Relaxed structures: Ni2S3

In Ni2S3 at 4.5 GPa, every S atom was replaced by O, Se or Te. Each began in the structure of Ni2S3, and the atoms and the lattice relaxed at 4.5 GPa within its symmetry.

Ni2S3 (R-3m), at 4.5 GPa, relaxed in r2SCAN+rVV10 (VASP):
{"group": "R-3m", "cell": {"a": 3.334, "c": 43.972}, "sites": [["Ni", "6c", 0, 0, 0.0505], ["Ni", "6c", 0, 0, 0.1501], ["S", "6c", 0, 0, 0.2566], ["S", "6c", 0, 0, 0.358], ["S", "6c", 0, 0, 0.4624]]}

Ni2O3 (R-3m), at 4.5 GPa, relaxed in r2SCAN+rVV10 (VASP):
{"group": "R-3m", "cell": {"a": 2.789, "c": 41.253}, "sites": [["Ni", "6c", 0, 0, 0.0487], ["Ni", "6c", 0, 0, 0.1432], ["O", "6c", 0, 0, 0.262], ["O", "6c", 0, 0, 0.3595], ["O", "6c", 0, 0, 0.4568]]}

Ni2O3 (R-3m), at 4.5 GPa, relaxed in rev-vdW-DF2 (VASP):
{"group": "R-3m", "cell": {"a": 2.822, "c": 41.125}, "sites": [["Ni", "6c", 0, 0, 0.0486], ["Ni", "6c", 0, 0, 0.1431], ["O", "6c", 0, 0, 0.262], ["O", "6c", 0, 0, 0.3594], ["O", "6c", 0, 0, 0.457]]}

Ni2Se3 (R-3m), at 4.5 GPa, relaxed in r2SCAN+rVV10 (VASP):
{"group": "R-3m", "cell": {"a": 3.516, "c": 45.811}, "sites": [["Ni", "6c", 0, 0, 0.0515], ["Ni", "6c", 0, 0, 0.1526], ["Se", "6c", 0, 0, 0.2553], ["Se", "6c", 0, 0, 0.3586], ["Se", "6c", 0, 0, 0.4634]]}

Ni2Se3 (R-3m), at 4.5 GPa, relaxed in rev-vdW-DF2 (VASP):
{"group": "R-3m", "cell": {"a": 3.54, "c": 45.314}, "sites": [["Ni", "6c", 0, 0, 0.0514], ["Ni", "6c", 0, 0, 0.1526], ["Se", "6c", 0, 0, 0.255], ["Se", "6c", 0, 0, 0.358], ["Se", "6c", 0, 0, 0.4627]]}

Ni2Te3 (R-3m), at 4.5 GPa, relaxed in r2SCAN+rVV10 (VASP):
{"group": "R-3m", "cell": {"a": 3.793, "c": 48.353}, "sites": [["Ni", "6c", 0, 0, 0.0524], ["Ni", "6c", 0, 0, 0.1557], ["Te", "6c", 0, 0, 0.254], ["Te", "6c", 0, 0, 0.3591], ["Te", "6c", 0, 0, 0.4653]]}

Ni2Te3 (R-3m), at 4.5 GPa, relaxed in rev-vdW-DF2 (VASP):
{"group": "R-3m", "cell": {"a": 3.805, "c": 48.294}, "sites": [["Ni", "6c", 0, 0, 0.0524], ["Ni", "6c", 0, 0, 0.1558], ["Te", "6c", 0, 0, 0.2538], ["Te", "6c", 0, 0, 0.3588], ["Te", "6c", 0, 0, 0.4649]]}
